Relaxed crystal structures

SrZnSe2 (I-42d), relaxed in r2SCAN+rVV10:
{"group": "I-42d", "cell": {"a": 7.166, "c": 8.082}, "sites": [["Sr", "4a", 0, 0, 0], ["Zn", "4b", 0, 0, 0.5], ["Se", "8d", 0.3157, 0.25, 0.125]]}

CaZnSe2 (P-4m2), relaxed in r2SCAN+rVV10:
{"group": "P-4m2", "cell": {"a": 4.212, "c": 6.337}, "sites": [["Ca", "1a", 0, 0, 0], ["Zn", "1c", 0.5, 0.5, 0.5], ["Se", "2g", 0, 0.5, 0.2901]]}
